Relaxed structures from a DFT study of Al on Ti's site paired with one Ti vacancy in Al2Ti (Cmmm)

They can include metastable forms and reference structures, such as a clean host or a free molecule. Learned potentials proposed many of the starting structures, and made any amorphous part.

A periodic cell (Al97Ti46), relaxed in r2SCAN:
143
Lattice="-7.8275 0 11.9742 -7.8275 0 -11.9742 7.8275 -12.0748 0" pbc="T T T"
Al 0 -12.067 -9.986
Al -1.956 -9.987 -9.981
Al -5.873 -2.071 -9.997
Al -1.956 -12.071 -7.981
Al 1.955 -12.063 -7.987
Ti -0.004 -10.182 -7.981
Ti -1.968 -7.928 -7.976
Ti -5.86 -4.115 -8.031
Ti -7.824 -1.899 -7.972
Al -3.957 -6.042 -7.927
Al -7.814 -3.961 -6.07
Al 0 -12.07 -5.983
Al -1.969 -9.992 -5.982
Al 1.956 -9.99 -5.99
Al -3.925 -8.131 -6.019
Al -0.009 -8.12 -5.989
Al -1.982 -6.039 -5.984
Al -3.924 -3.948 -6.022
Al -9.775 -2.079 -6.033
Al -5.858 -2.05 -6.041
Ti -7.59 -5.974 -4.159
Al -5.841 -8.123 -4.051
Al -4.069 -6.033 -4.062
Al -5.822 -3.923 -4.052
Ti -3.94 -10.182 -3.985
Ti -0.005 -10.185 -3.991
Ti 3.913 -10.171 -3.995
Ti -1.981 -7.932 -4
Ti 1.935 -7.934 -3.993
Al -0.028 -6.043 -3.99
Ti -1.973 -4.145 -3.999
Al -9.693 -4.007 -4.013
Ti -11.692 -1.947 -3.993
Ti -7.811 -1.949 -3.993
Ti -3.934 -1.894 -3.985
Al -9.778 -0.022 -3.993
Al -5.87 -0.002 -3.992
Al -9.691 -5.996 -2.051
Al 3.922 -12.06 -2
Al -5.871 -9.995 -1.961
Al -1.966 -9.991 -2.001
Al 1.957 -9.987 -1.996
Al -3.929 -8.106 -1.961
Al -0.012 -8.118 -1.994
Al 3.923 -8.097 -2.001
Al -7.809 -8.02 -2.023
Al -5.908 -6.031 -2.002
Al -2.009 -6.04 -2.01
Al 1.951 -6.03 -2
Al -11.723 -3.985 -1.98
Al -7.779 -4.039 -1.971
Al -3.926 -3.969 -1.958
Al -0.012 -3.962 -1.989
Al -9.767 -2.101 -1.964
Al -5.858 -2.078 -1.956
Al -1.964 -2.087 -1.998
Al -11.734 -0.017 -2.008
Al -7.829 -0.003 -2.006
Al 1.955 -12.073 -0.006
Al 5.876 -12.06 -0.011
Ti -7.819 -10.153 -0.025
Ti -3.917 -10.189 -0.012
Ti -0.002 -10.188 -0.007
Ti 3.916 -10.181 -0.002
Ti -9.785 -7.92 0.012
Ti -1.962 -7.925 0.008
Ti 1.97 -7.918 0
Al -7.821 -6.038 0.034
Al -3.925 -6.045 -0.005
Al -0.004 -6.043 -0.01
Ti -1.961 -4.157 0.014
Ti 1.95 -4.155 0.024
Ti -11.734 -1.903 -0.015
Ti -7.819 -1.928 -0.037
Ti -3.911 -1.882 -0.006
Ti -0.004 -1.884 -0.009
Al -13.7 -0.004 -0.011
Al -9.779 -0.009 -0.015
Ti -5.875 -7.934 0.057
Ti -9.782 -4.165 0.057
Ti -5.851 -4.142 0.083
Al -5.873 -9.99 1.998
Al -1.955 -9.998 1.986
Al 1.954 -10.001 1.981
Al -7.835 -8.119 2.014
Al -3.91 -8.13 1.997
Al -0.001 -8.126 1.989
Al 3.913 -8.124 2.002
Al -9.803 -6.048 2.018
Al -5.868 -6.046 2.018
Al -1.945 -6.048 1.993
Al 1.953 -6.045 2.014
Al -11.74 -3.957 2.001
Al -7.831 -3.959 2.015
Al -3.911 -3.95 1.996
Al 0.001 -3.952 1.987
Al -9.78 -2.085 1.992
Al -5.874 -2.08 2.001
Al -1.954 -2.073 1.984
Al -11.738 -0.001 1.984
Al -7.827 -0.01 1.987
Al -3.913 0 1.991
Ti -1.974 -4.144 3.913
Al -1.953 -12.071 3.991
Ti -3.911 -10.189 3.987
Ti 0.007 -10.178 3.996
Ti 3.902 -10.193 3.986
Ti 1.946 -7.959 3.966
Ti -5.855 -7.924 3.997
Ti -1.971 -7.935 3.961
Al -7.832 -6.043 4.003
Al -3.907 -6.035 4.003
Ti -9.791 -4.153 3.991
Ti -5.874 -4.147 3.975
Ti -11.743 -1.881 3.978
Ti -7.832 -1.891 3.997
Ti -3.91 -1.894 3.999
Al -5.874 -0.014 3.994
Al 0.03 -6.036 4.069
Al 1.957 -10.021 5.943
Al -3.912 -12.066 5.987
Al -1.954 -9.969 5.987
Al -3.908 -8.103 5.981
Al -0.009 -8.094 5.957
Al -5.877 -6.03 5.991
Al -1.908 -5.996 5.996
Al -7.837 -3.959 5.981
Al -3.899 -3.977 5.963
Al -9.795 -2.086 5.99
Al -5.867 -2.1 5.996
Al -7.83 -0.003 5.993
Al -3.913 -0.013 5.997
Al -1.955 -12.06 7.982
Ti 0.024 -10.14 7.984
Ti -1.978 -7.912 7.963
Al -3.911 -6.012 7.978
Ti -5.905 -4.153 7.982
Ti -7.838 -1.894 7.984
Al -5.871 -0.01 7.984
Al -0.004 -12.071 9.968
Al -1.948 -9.952 9.968
Al -5.865 -2.103 9.969
Al -3.905 -6.037 11.96

A periodic cell (Al97Ti46), relaxed in r2SCAN:
143
Lattice="-7.8275 0 11.9742 -7.8275 0 -11.9742 7.8275 -12.0748 0" pbc="T T T"
Al -0.002 -12.073 -9.982
Al -1.957 -9.988 -9.992
Al -5.872 -2.085 -9.983
Al -1.957 -12.072 -7.984
Ti -0.006 -10.179 -7.988
Ti -1.957 -7.924 -8.006
Al -3.902 -6.03 -7.989
Ti -5.856 -4.149 -7.98
Ti -7.83 -1.902 -7.97
Al -5.886 -0.003 -7.981
Al 0.001 -12.073 -5.986
Al 3.896 -12.073 -5.996
Al -1.957 -9.993 -5.993
Al 1.943 -9.977 -5.987
Al -3.883 -8.114 -5.992
Al -0.031 -8.114 -5.992
Al -5.859 -6.044 -5.979
Al -1.957 -6.03 -5.993
Al -7.853 -3.999 -5.983
Al -3.895 -3.953 -6.002
Al -9.785 -2.075 -6.02
Al -5.879 -2.094 -5.988
Al -9.784 -3.972 -4.053
Al 1.953 -12.072 -3.992
Ti -3.903 -10.183 -3.987
Ti -0.011 -10.183 -3.987
Ti 3.912 -10.177 -4.006
Ti -5.769 -7.96 -3.971
Ti 1.855 -7.96 -3.971
Ti -1.957 -7.925 -3.977
Al -7.807 -6.046 -4.033
Al -3.89 -6.027 -3.988
Al -0.025 -6.027 -3.988
Ti -5.8 -4.114 -3.998
Ti -1.957 -4.135 -3.985
Ti -11.734 -1.893 -3.987
Ti -7.835 -1.893 -3.987
Ti -3.912 -1.888 -3.996
Al -9.785 -0.008 -3.987
Al -9.785 -6.043 -2.112
Al -3.918 -12.069 -1.988
Al 0.004 -12.069 -1.988
Al 3.909 -12.073 -2.003
Al -5.86 -9.994 -1.992
Al -1.957 -9.996 -1.977
Al 1.945 -9.994 -1.992
Al -7.814 -8.109 -2.028
Al -3.899 -8.117 -1.972
Al -0.015 -8.117 -1.973
Al 3.9 -8.109 -2.028
Al -5.871 -6.029 -2.015
Al -1.957 -6.028 -1.98
Al 1.957 -6.029 -2.015
Al -11.759 -3.965 -2.017
Al -7.81 -3.965 -2.017
Al -3.903 -3.951 -1.979
Al -0.011 -3.951 -1.979
Al -9.785 -2.077 -1.975
Al -5.863 -2.082 -1.992
Al -1.957 -2.075 -1.99
Al -5.871 -12.07 -0.001
Al -1.957 -12.065 0.017
Al 1.957 -12.07 -0.001
Al 5.87 -12.073 -0.005
Ti -7.838 -10.172 -0.028
Ti -3.908 -10.171 0.03
Ti -0.006 -10.171 0.03
Ti 3.924 -10.172 -0.028
Ti -9.785 -7.912 0.004
Ti -5.88 -7.918 -0.018
Ti -1.957 -7.924 0.008
Ti 1.966 -7.918 -0.018
Al -7.828 -6.032 -0.027
Al -3.907 -6.044 0.02
Al -0.008 -6.044 0.02
Ti -9.784 -4.157 0.005
Ti -5.856 -4.163 0.01
Ti 1.941 -4.163 0.01
Ti -1.957 -4.143 0.019
Ti -11.735 -1.9 -0.016
Ti -7.834 -1.9 -0.016
Ti -3.91 -1.888 0.007
Ti -0.005 -1.888 0.007
Al -3.924 -12.069 2.002
Al 0.009 -12.069 2.002
Al 3.915 -12.073 1.992
Al -5.881 -9.982 1.991
Al -1.957 -9.968 2.024
Al 1.967 -9.982 1.991
Al -7.831 -8.114 1.976
Al -3.921 -8.108 2.019
Al 0.007 -8.108 2.019
Al 3.916 -8.114 1.976
Al -9.785 -6.03 1.982
Al -5.863 -6.049 2.006
Al 1.949 -6.049 2.006
Al -11.746 -3.955 1.986
Al -7.823 -3.955 1.986
Al -3.918 -3.977 2.013
Al 0.004 -3.977 2.013
Al -9.785 -2.079 1.988
Al -5.87 -2.085 1.991
Al -1.957 -2.09 1.998
Al -1.957 -6.105 2.056
Al -1.957 -12.039 3.988
Ti -3.94 -10.168 4.005
Ti 0.025 -10.167 4.005
Ti 3.919 -10.179 3.986
Ti -5.927 -7.936 3.989
Ti 2.013 -7.936 3.989
Al -3.864 -6.135 4.047
Al -0.05 -6.136 4.047
Al -7.84 -6.03 3.985
Ti -1.957 -4.159 3.982
Ti -9.784 -4.139 3.971
Ti -5.886 -4.149 3.994
Ti -11.74 -1.882 3.984
Ti -7.83 -1.882 3.984
Ti -3.911 -1.902 4.005
Al -5.856 -0.003 3.993
Al -1.957 -9.974 5.939
Al 0.017 -12.073 5.979
Al 3.912 -12.073 5.988
Al 1.97 -9.977 5.987
Al -3.948 -8.087 6.012
Al 0.033 -8.087 6.013
Al -5.883 -6.044 5.995
Al -7.847 -3.953 5.972
Al -3.889 -3.999 5.991
Al -9.785 -2.074 5.976
Al -5.863 -2.094 5.986
Ti -1.957 -6.064 6.081
Al -1.958 -8.112 7.914
Al -3.934 -6.045 7.941
Al -1.957 -12.06 7.967
Al 1.96 -12.071 7.982
Ti 0.001 -10.177 7.968
Ti -5.942 -4.114 7.976
Ti -7.83 -1.888 7.978
Al 0.005 -12.073 9.972
Al -1.957 -9.992 9.983
Al -5.879 -2.082 9.982
Al -3.914 -6.032 11.947

A periodic cell (Al97Ti46), relaxed in r2SCAN:
143
Lattice="-7.8275 0 11.9742 -7.8275 0 -11.9742 7.8275 -12.0748 0" pbc="T T T"
Al -1.958 -9.998 -9.975
Al -5.872 -2.081 -9.973
Al -7.823 -0.004 -9.986
Al 1.958 -12.069 -7.981
Ti -0.009 -10.173 -8.02
Ti -1.958 -7.917 -7.971
Al -3.912 -6.041 -7.998
Ti -5.858 -4.163 -7.997
Ti -7.834 -1.901 -7.965
Al -9.785 0 -7.991
Al 0.003 -12.07 -5.994
Al 3.904 -12.068 -5.98
Al -1.958 -9.996 -6.006
Al 1.945 -9.989 -5.994
Al -3.904 -8.118 -6.009
Al -0.012 -8.118 -6.009
Al -5.875 -6.032 -5.971
Al -1.958 -6.026 -6
Al -7.82 -3.974 -5.972
Al -3.908 -3.953 -6.004
Al -9.785 -2.081 -6.007
Al -5.868 -2.087 -5.992
Ti -3.905 -10.185 -3.996
Ti -0.011 -10.185 -3.996
Ti 3.88 -10.179 -3.977
Ti -5.781 -7.957 -4.01
Ti 1.865 -7.957 -4.01
Ti -1.958 -7.928 -4.01
Al -7.817 -6.084 -3.954
Al -3.892 -6.03 -3.996
Al -0.023 -6.03 -3.996
Ti -5.816 -4.128 -3.986
Ti -1.958 -4.138 -4.001
Ti -11.729 -1.901 -3.997
Ti -7.841 -1.901 -3.997
Ti -3.912 -1.887 -3.994
Al -9.785 -0.01 -3.997
Al -5.886 -0.006 -3.993
Al -9.786 -3.998 -3.93
Ti -9.786 -6.084 -2.067
Al -3.916 -12.073 -1.999
Al 0 -12.073 -1.999
Al -5.859 -9.977 -1.992
Al -1.958 -9.994 -1.993
Al 1.943 -9.977 -1.992
Al -7.8 -8.087 -2.027
Al -3.884 -8.114 -1.992
Al -0.032 -8.114 -1.991
Al 3.884 -8.088 -2.027
Al -5.853 -6.044 -2
Al -1.958 -6.031 -1.992
Al 1.937 -6.044 -2
Al -11.715 -4.002 -1.995
Al -7.856 -4.002 -1.995
Al -3.895 -3.954 -1.99
Al -0.021 -3.954 -1.99
Al -9.785 -2.071 -1.965
Al -5.883 -2.096 -2.003
Al -1.958 -2.077 -1.995
Al -3.932 -0.003 -2
Al -9.785 -8.123 -0.129
Al -7.842 -6.073 -0.073
Al -1.958 -12.068 0
Al 5.87 -12.069 -0.014
Ti -7.832 -10.18 -0.016
Ti -3.908 -10.178 0.007
Ti -0.007 -10.178 0.007
Ti 3.917 -10.18 -0.016
Ti -5.805 -7.939 0.007
Ti -1.958 -7.924 0.022
Ti 1.89 -7.939 0.007
Al -3.898 -6.029 0.008
Al -0.017 -6.029 0.008
Ti -9.785 -4.129 0.014
Ti -5.837 -4.134 0.002
Ti -1.958 -4.138 0.02
Ti 1.921 -4.134 0.002
Ti -11.743 -1.894 -0.015
Ti -7.827 -1.894 -0.015
Ti -3.918 -1.891 0
Ti 0.003 -1.891 0
Al -13.691 0.001 -0.003
Al -5.879 0.001 -0.003
Al -9.785 -6.095 1.946
Al -3.912 -12.07 2.002
Al -0.003 -12.07 2.002
Al -5.862 -9.983 1.997
Al -1.958 -9.988 2.013
Al 1.946 -9.983 1.997
Al -7.823 -8.111 1.975
Al -3.908 -8.114 2.019
Al -0.008 -8.114 2.019
Al 3.907 -8.111 1.975
Al -5.874 -6.046 1.984
Al -1.958 -6.035 2.015
Al 1.958 -6.046 1.984
Al -11.753 -3.968 1.976
Al -7.817 -3.968 1.976
Al -3.916 -3.954 2.008
Al 0 -3.954 2.008
Al -9.785 -2.086 1.995
Al -5.871 -2.081 2.002
Al -1.958 -2.08 2.001
Al -3.92 -0.004 1.989
Al -1.958 -12.062 4.009
Al 1.954 -12.069 3.993
Ti -3.904 -10.166 4.021
Ti -0.011 -10.166 4.021
Ti 3.921 -10.173 3.954
Ti -5.861 -7.918 4.003
Ti -1.958 -7.922 4.012
Ti 1.946 -7.918 4.003
Al -7.832 -6.041 3.976
Al -3.91 -6.036 4.026
Al -0.006 -6.036 4.026
Ti -5.885 -4.163 3.977
Ti -1.958 -4.151 3.981
Ti -9.785 -4.148 3.966
Ti -11.737 -1.885 3.987
Ti -7.834 -1.885 3.988
Ti -3.909 -1.901 4.009
Al 0.008 -12.068 5.994
Al 3.909 -12.07 5.98
Al -1.958 -9.967 6.028
Al 1.966 -9.989 5.98
Al -3.911 -8.097 6.044
Al -0.005 -8.097 6.045
Al -5.868 -6.033 6.003
Al -7.835 -3.953 5.971
Al -3.923 -3.974 6.002
Al -9.785 -2.077 5.979
Al -5.875 -2.087 5.982
Al -1.958 -6.051 6.103
Al -1.958 -12.044 7.981
Ti 0.032 -10.179 7.997
Al -3.926 -6.085 8.02
Ti -5.926 -4.128 7.988
Ti -7.831 -1.887 7.98
Al -5.857 -0.006 7.982
Al -1.958 -9.997 9.917
Al -5.86 -2.096 9.971
Al -7.811 -0.003 9.974
Al -3.901 -6.073 11.902

A periodic cell (Al97Ti46), relaxed in r2SCAN:
143
Lattice="-7.8275 0 11.9742 -7.8275 0 -11.9742 7.8275 -12.0748 0" pbc="T T T"
Al -1.956 -9.996 -9.964
Al -5.879 -2.083 -9.982
Al -7.825 -0.009 -9.976
Ti -0.007 -10.174 -7.999
Ti -1.96 -7.919 -7.962
Al -3.912 -6.039 -8.004
Ti -5.859 -4.157 -8.014
Ti -7.838 -1.901 -7.959
Al -9.787 0.001 -7.983
Al -5.87 -0.005 -7.985
Al 0.006 -12.064 -5.99
Al -1.957 -9.988 -5.995
Al 1.958 -9.989 -5.989
Al -3.919 -8.118 -6
Al 0.002 -8.116 -5.989
Al -5.876 -6.025 -5.986
Al -1.966 -6.038 -5.988
Al -7.824 -3.962 -5.993
Al -3.927 -3.96 -6
Al -9.784 -2.07 -6.005
Al -5.87 -2.093 -5.992
Al -3.919 -0.007 -5.987
Al -1.955 -12.064 -3.994
Al 1.959 -12.072 -3.986
Ti -3.922 -10.179 -3.996
Ti 0.003 -10.18 -3.994
Ti 3.918 -10.174 -3.974
Ti -5.837 -7.963 -4.01
Ti -1.968 -7.927 -4.006
Ti 1.937 -7.932 -3.983
Al -7.83 -6.037 -4.02
Al -3.932 -6.034 -3.989
Al -0.013 -6.038 -3.99
Ti -1.976 -4.15 -4
Ti -5.877 -4.134 -3.971
Ti -11.723 -1.892 -3.983
Ti -7.838 -1.884 -3.998
Ti -3.927 -1.906 -3.992
Al -9.728 -3.953 -3.904
Al -3.917 -12.072 -1.998
Al 0.019 -12.069 -1.998
Al -5.875 -10 -1.994
Al -1.959 -9.989 -2.002
Al 1.966 -9.971 -1.994
Al -7.834 -8.125 -2.003
Al -3.909 -8.111 -2.006
Al -0.02 -8.114 -2.005
Al -5.959 -6.04 -1.991
Al -1.969 -6.039 -2
Al 1.944 -6.026 -1.988
Al -11.711 -3.988 -1.972
Al -3.936 -3.969 -1.998
Al -0.027 -3.959 -2
Al -5.918 -2.111 -1.994
Al -1.971 -2.087 -1.999
Al -9.755 -2.038 -1.987
Al -3.935 -0.011 -1.994
Ti -9.61 -5.944 -1.93
Al -9.761 -8.092 -0.084
Al -1.955 -12.067 0.001
Al 1.958 -12.071 -0.005
Al 5.865 -12.073 0
Ti -7.835 -10.188 0.007
Ti -3.918 -10.18 0
Ti 0 -10.18 -0.002
Ti 3.928 -10.17 -0.004
Ti -5.799 -7.985 0.012
Ti -1.968 -7.929 0.003
Ti 1.906 -7.945 -0.019
Al -3.926 -6.036 -0.006
Al -0.021 -6.04 -0.003
Ti -5.857 -4.124 -0.006
Ti -1.976 -4.15 0.005
Ti 1.879 -4.117 0.006
Al -9.716 -3.959 -0.039
Ti -11.728 -1.894 -0.009
Ti -7.832 -1.879 0.013
Ti -3.924 -1.9 -0.002
Ti -0.011 -1.893 -0.001
Al -13.699 -0.008 -0.002
Al -7.806 -6.093 0.054
Al -9.79 -6.056 1.927
Al 0.008 -12.067 1.996
Al -5.863 -9.998 2.007
Al -1.956 -9.992 2.003
Al 1.955 -9.983 1.992
Al -7.812 -8.114 1.995
Al -3.908 -8.123 2.014
Al -0.007 -8.117 2
Al 3.911 -8.101 1.968
Al -5.874 -6.044 1.988
Al -1.967 -6.045 1.996
Al 1.974 -6.043 1.961
Al -11.739 -3.967 1.95
Al -7.814 -3.962 1.991
Al -3.924 -3.959 2.004
Al -0.013 -3.959 2.002
Al -9.784 -2.072 2.015
Al -5.865 -2.084 2.001
Al -1.965 -2.086 2.003
Al -11.748 0 1.993
Al -3.922 -0.008 1.994
Ti -3.91 -10.19 4
Ti -0.002 -10.19 3.991
Ti 3.92 -10.172 3.964
Ti -5.855 -7.911 4.009
Ti -1.958 -7.931 3.999
Ti 1.947 -7.908 3.994
Al -7.828 -6.044 3.985
Al -3.909 -6.036 4.003
Al -0.003 -6.037 3.986
Ti -9.783 -4.163 4.001
Ti -5.875 -4.158 3.997
Ti -1.96 -4.161 3.969
Ti -11.734 -1.907 3.964
Ti -7.836 -1.901 3.972
Ti -3.909 -1.906 4.024
Al -9.787 -0.002 3.992
Al -5.869 -0.004 3.989
Al 3.908 -12.069 5.987
Al -1.956 -9.993 5.987
Al 1.96 -9.998 5.97
Al -3.916 -8.106 6.008
Al 0.01 -8.113 5.987
Al -5.855 -6.029 6.012
Al -1.961 -6.008 6.005
Al -7.831 -3.961 5.982
Al -3.906 -3.964 6.014
Al -9.791 -2.092 5.981
Al -5.875 -2.092 5.992
Al -7.828 -0.009 5.983
Ti 0.003 -10.193 7.987
Ti -1.94 -7.947 7.968
Ti -5.912 -4.139 7.989
Ti -7.834 -1.899 7.981
Al -9.791 -0.015 7.983
Al -5.874 -0.006 7.986
Al -3.861 -5.997 8.082
Al -1.956 -10.021 9.943
Al -3.861 -8.049 9.975
Al -5.868 -2.1 9.977
Al -7.824 -0.014 9.98
Al -3.877 -6.015 11.887

A periodic cell (Al97Ti46), relaxed in r2SCAN:
143
Lattice="-7.8275 0 11.9742 -7.8275 0 -11.9742 7.8275 -12.0748 0" pbc="T T T"
Al -3.912 -6.037 -11.962
Al -1.956 -9.99 -9.974
Al -5.871 -2.085 -9.978
Al -7.827 0.001 -9.979
Al -1.958 -12.07 -7.984
Ti 0.002 -10.189 -7.983
Ti -1.948 -7.928 -7.99
Al -3.91 -6.037 -7.975
Ti -5.874 -4.156 -7.975
Ti -7.833 -1.901 -7.973
Al -5.872 -0.004 -7.978
Al -1.952 -9.992 -5.99
Al 1.957 -9.993 -5.989
Al -3.906 -8.119 -5.992
Al 0.011 -8.117 -5.987
Al -5.883 -6.037 -5.976
Al -1.947 -6.037 -5.987
Al -7.841 -3.974 -5.99
Al -3.906 -3.955 -5.992
Al -9.791 -2.066 -6.028
Al -5.875 -2.094 -5.982
Al -7.824 -0.006 -5.984
Al -3.923 -0.006 -5.985
Ti -3.907 -10.182 -3.992
Ti 0.005 -10.194 -3.992
Ti 3.925 -10.156 -3.992
Ti -5.842 -7.935 -3.992
Ti -1.945 -7.924 -3.992
Ti 1.956 -7.944 -3.992
Al -7.888 -6.037 -3.992
Al -3.908 -6.037 -3.992
Al 0.031 -6.037 -3.992
Ti -5.842 -4.139 -3.992
Ti -1.945 -4.149 -3.992
Al -9.88 -3.983 -3.992
Ti -11.73 -1.917 -3.992
Ti -7.874 -1.938 -3.992
Ti -3.907 -1.892 -3.992
Al -9.789 -0.013 -3.992
Al -5.874 -0.012 -3.992
Al -3.923 -12.067 -1.999
Al -5.875 -9.98 -2.003
Al -1.952 -9.992 -1.995
Al 1.957 -9.993 -1.996
Al -7.841 -8.1 -1.995
Al -3.906 -8.119 -1.993
Al 0.011 -8.117 -1.998
Al 3.909 -8.114 -1.972
Al -9.822 -6.037 -2.025
Al -5.883 -6.037 -2.009
Al -1.947 -6.037 -1.998
Al 2.039 -6.037 -2.036
Al -11.745 -3.959 -1.972
Al -7.841 -3.974 -1.995
Al -3.906 -3.955 -1.993
Al 0.011 -3.957 -1.998
Al -9.79 -2.066 -1.957
Al -5.875 -2.094 -2.003
Al -1.952 -2.082 -1.995
Al -7.824 -0.006 -2.001
Al -3.923 -0.006 -1.999
Al -5.872 -12.069 -0.007
Al -1.957 -12.07 -0.001
Ti -7.833 -10.173 -0.011
Ti -3.914 -10.184 -0.001
Ti 0.002 -10.189 -0.002
Ti 3.917 -10.179 -0.01
Ti -9.789 -7.923 0.049
Ti -5.874 -7.918 -0.01
Ti -1.948 -7.928 0.005
Ti 1.962 -7.919 0
Al -7.84 -6.037 -0.026
Al -3.91 -6.037 -0.01
Al 0.014 -6.037 -0.022
Ti -9.789 -4.15 0.049
Ti -5.874 -4.156 -0.01
Ti 1.962 -4.155 0
Ti -1.948 -4.146 0.005
Ti -11.738 -1.895 -0.01
Ti -7.833 -1.901 -0.011
Ti -3.914 -1.89 -0.001
Ti 0.002 -1.885 -0.002
Al -5.872 -0.004 -0.007
Al -1.958 -0.004 -0.001
Al -5.871 -9.989 1.993
Al -1.956 -9.99 1.989
Al 1.957 -9.989 1.996
Al -7.817 -8.119 1.998
Al -3.921 -8.12 1.984
Al 0.01 -8.119 1.992
Al 3.907 -8.12 2.006
Al -9.777 -6.037 2.01
Al -5.874 -6.037 1.988
Al -1.95 -6.037 1.979
Al 1.954 -6.037 2.002
Al -11.748 -3.954 2.005
Al -7.817 -3.955 1.998
Al -3.921 -3.954 1.984
Al 0.01 -3.955 1.992
Al -9.784 -2.084 2
Al -5.871 -2.085 1.993
Al -1.957 -2.084 1.989
Al -11.741 0.001 1.995
Al -7.827 0.001 1.995
Al -3.914 0.001 1.995
Ti -1.962 -7.923 3.94
Ti -1.962 -4.15 3.94
Al 1.956 -12.069 3.997
Ti -3.911 -10.179 4
Ti -0.006 -10.173 4.001
Ti 3.913 -10.184 3.991
Ti -5.865 -7.919 3.989
Ti 1.954 -7.918 3.999
Al -7.814 -6.037 4.012
Al -3.913 -6.037 3.977
Al -0.013 -6.037 4.015
Ti -5.865 -4.155 3.989
Ti -9.775 -4.146 3.984
Ti -11.742 -1.89 3.991
Ti -7.825 -1.885 3.991
Ti -3.911 -1.895 4
Al -9.785 -0.004 3.99
Al -1.963 -10.008 5.947
Al 0.003 -12.067 5.99
Al 3.904 -12.067 5.989
Al 1.953 -9.98 5.992
Al -3.918 -8.114 5.961
Al -0.014 -8.1 5.985
Al -5.789 -6.037 6.026
Al -1.994 -6.037 6.015
Al -7.816 -3.957 5.988
Al -3.918 -3.959 5.961
Al -9.779 -2.082 5.985
Al -5.871 -2.08 5.985
Al -1.962 -12.061 7.982
Al 1.953 -12.061 7.982
Ti -0.047 -10.136 7.982
Al -2.052 -8.09 7.982
Ti -5.872 -4.13 7.982
Ti -7.823 -1.879 7.982
Al 0.003 -12.067 9.973
Al -1.963 -10.008 10.017
Al -5.871 -2.08 9.978
